Relaxed structures from a DFT study of an O vacancy near the interface of amorphous SiO2 on amorphous InGaZnO4

They can include metastable forms and reference structures, such as a clean host or a free molecule. Learned potentials proposed many of the starting structures, and made any amorphous part.

A reaction's end (Ga20H2In20O149Si35Zn20), relaxed in HSE06:
246
Lattice="11 0 0 0 11 0 0 0 26.3236" pbc="T T T"
O 4.739 10.267 0
O 7.567 9.974 0.073
Si 9.244 10.041 0.111
O 6.686 1.884 0.378
O 1.04 7.556 0.443
O 9.72 0.492 0.477
O 4.622 3.756 0.481
Ga 6.232 0.141 0.649
Zn 8.81 2.104 0.611
O 2.157 2.471 0.698
Zn 0.298 5.708 0.673
In 5.352 5.83 0.741
H 3.476 7.415 0.687
O 2.098 10.461 0.787
O 9.395 5.931 1.088
O 6.535 7.525 1.201
O 9.767 8.99 1.25
Zn 3.018 3.817 1.925
In 8.486 7.462 2.042
Ga 0.575 8.62 2.014
In 1.846 0.95 2.173
O 9.031 3.143 2.218
O 1.012 4.714 2.236
O 6.139 10.874 2.444
O 4.312 5.385 2.558
Ga 10.657 3.579 2.899
O 2.257 8.23 2.898
Zn 4.934 9.405 2.894
O 0.63 10.243 3.13
O 5.961 2.849 3.203
O 10.608 7.384 3.159
O 3.505 10.745 3.243
O 0.448 1.994 3.339
O 3.119 2.425 3.391
Zn 7.809 2.468 3.507
Zn 3.513 6.92 3.59
Ga 5.548 4.553 3.736
O 8.024 8.549 3.785
In 4.943 1.182 3.934
O 7.029 5.639 3.916
Zn 0.689 5.927 3.951
Zn 7.397 10.344 3.956
Ga 2.19 9.715 4.056
O 5.002 8.048 4.216
O 8.529 0.85 4.364
O 10.309 4.489 4.533
In 10.647 0.602 4.675
O 2.353 6.113 4.922
Zn 6.738 7.374 4.939
In 9.822 8.205 4.895
O 5.893 10.724 5.134
Ga 2.538 2.196 5.155
O 1.758 0.546 5.36
O 4.756 4.613 5.411
In 8.388 4.95 5.401
O 7.292 3.173 5.604
O 2.639 9.003 5.683
O 10.613 9.832 5.779
O 4.268 1.925 5.869
O 8.533 6.938 5.944
Zn 4.852 9.23 5.95
O 0.145 7.014 6.112
O 1.869 3.563 6.228
Ga 3.139 4.992 6.248
O 10.175 1.861 6.35
Zn 10.88 3.675 6.357
In 8.037 1.359 6.459
Ga 1.861 7.525 6.494
Ga 5.612 3.509 6.694
O 6.158 7.949 6.934
In 1.951 10.489 7.214
O 9.438 4.778 7.312
O 8.159 10.477 7.301
O 2.969 6.38 7.429
Ga 9.971 6.637 7.532
Ga 4.483 0.96 7.576
O 6.125 1.807 7.595
Zn 10.018 9.842 7.643
O 4.197 10.147 7.582
O 6.566 4.899 7.661
Ga 7.478 8.861 7.84
O 3.993 3.901 7.873
O 2.725 1.277 8.103
O 1.569 8.627 8.159
O 9.17 8.15 8.282
Zn 10.398 1.685 8.399
Ga 2.401 3.026 8.435
Zn 5.674 6.611 8.373
O 8.494 2.238 8.459
O 0.307 10.988 8.479
Ga 7.946 4.04 8.6
O 0.572 3.288 8.733
O 0.334 6.193 8.798
Ga 6.723 1.5 9.419
In 2.282 6.981 9.383
O 4.346 7.641 9.489
O 6.819 9.189 9.544
O 4.974 0.731 9.683
Ga 10.776 4.697 9.659
In 4.713 9.631 9.69
Zn 4.807 4.098 9.798
O 6.601 3.32 9.917
O 8.94 4.876 9.936
Zn 0.92 9.653 9.998
O 3.107 3.018 10.232
O 6.312 6.165 10.42
O 3.499 5.562 10.551
O 7.646 0.74 10.805
O 2.844 10.129 10.757
In 8.324 9.712 10.861
O 10.291 10.348 10.866
In 3.164 1.128 11.013
O 1.391 7.996 11.087
Ga 7.939 5.843 11.216
O 0.537 4.969 11.321
Ga 4.786 6.74 11.3
O 9.788 2.489 11.443
Zn 2.374 4.288 11.513
O 9.002 7.261 11.673
In 7.762 2.657 11.801
Ga 10.603 0.882 11.877
O 1.3 1.575 12.004
O 4.755 8.488 12.056
O 5.749 2.495 12.344
In 0.142 6.907 12.349
Zn 10.581 3.833 12.618
O 7.618 4.628 12.565
In 2.71 8.915 12.731
O 7.581 9.493 12.779
O 3.638 1.145 13.076
O 4.592 5.713 13.056
O 9.952 0.033 13.444
O 2.487 4.175 13.447
O 2.216 6.861 13.373
Si 5.153 1.544 13.541
Zn 8.529 7.918 13.512
Ga 5.774 9.199 13.514
O 5.959 0.136 13.667
O 10.28 5.491 13.662
O 10.419 8.378 13.714
Zn 7.936 0.199 13.756
O 1.388 10.114 13.775
In 5.989 4.235 13.885
Si 3.147 5.628 13.882
In 1.94 2.073 14.004
O 8.263 2.098 14.008
O 10.891 2.683 14.146
Si 10.858 9.863 14.176
O 6.706 7.791 14.404
O 4.123 9.227 14.518
O 5.164 2.552 14.773
Si 9.502 2.545 14.979
Si 9.797 5.453 15.202
O 8.693 6.641 15.416
O 9.132 4.023 15.542
O 6.381 5.333 15.504
O 3.451 5.658 15.469
Si 7.051 6.747 15.616
O 10.384 10.017 15.736
O 2.128 2.006 15.975
Si 4.108 9.707 16.081
O 9.766 1.547 16.217
O 0.066 5.7 16.152
O 5.417 10.63 16.288
O 2.791 10.52 16.505
O 7.927 10.802 16.503
Si 9.536 0.018 16.679
O 4.415 3.753 17.04
Si 3.634 5.143 16.998
O 6.707 7.413 17.041
Si 2.506 0.999 17.139
O 4.282 8.476 17.096
Si 6.536 0.219 17.267
O 6.333 1.815 17.441
O 2.143 4.996 17.628
Si 0.627 5.549 17.644
Si 4.97 2.559 17.946
O 4.511 6.125 17.946
Si 5.318 7.512 17.868
O 3.812 1.437 18.008
O 1.32 0.897 18.227
O 9.96 10.787 18.211
O 0.61 7.039 18.283
O 10.664 4.581 18.515
O 6.487 10.553 18.738
Si 10.976 0.722 19.067
O 10.175 2.104 19.284
O 5.788 8.084 19.316
O 5.301 3.164 19.415
O 2.642 8.111 19.633
Si 1.173 7.434 19.729
Si 10.413 3.608 19.776
Si 5.916 9.603 19.902
O 4.397 9.955 20.357
O 0.325 0.085 20.502
O 0.196 8.478 20.476
O 3.136 4.155 20.571
O 1.295 6.1 20.613
Si 4.714 3.902 20.704
O 9.147 4.103 20.673
O 0.692 3.581 20.753
O 5.355 5.375 20.937
Si 3.379 8.828 20.89
Si 1.761 4.682 21.192
O 6.805 9.76 21.23
Si 0.659 9.766 21.352
O 2.228 9.596 21.725
O 4.101 7.666 21.772
O 4.971 2.989 22.006
Si 5.044 6.408 22.141
Si 8.848 3.961 22.251
O 7.546 3.061 22.503
O 6.491 6.945 22.582
Si 6.829 10.371 22.747
O 6.139 0.83 22.807
O 1.842 4.896 22.791
O 8.945 8.066 22.804
O 10.895 9.82 22.755
Si 6.133 2.421 22.958
O 10.15 3.388 23.014
O 8.606 5.42 22.951
O 8.405 10.621 23.078
Si 7.952 6.878 23.223
O 4.325 5.562 23.35
Si 9.486 9.482 23.42
O 6.161 9.396 23.815
Si 2.907 5.067 23.982
O 5.791 2.861 24.478
Si 10.546 3.385 24.586
O 2.943 3.624 24.727
O 0.713 2.299 24.822
O 7.81 6.93 24.845
O 2.494 6.254 25.034
O 9.707 9.408 25.013
O 2.971 0.87 25.077
O 10.869 4.87 25.209
O 2.809 8.984 25.168
O 9.117 3.11 25.333
Si 2.232 2.31 25.403
H 5.11 6.869 25.494
In 6.331 8.383 25.547
In 8.709 5.204 25.66
Si 2.446 7.599 25.948
Si 3.143 10.444 25.896
Si 5.94 3.196 26.047
O 6.867 4.527 26.285
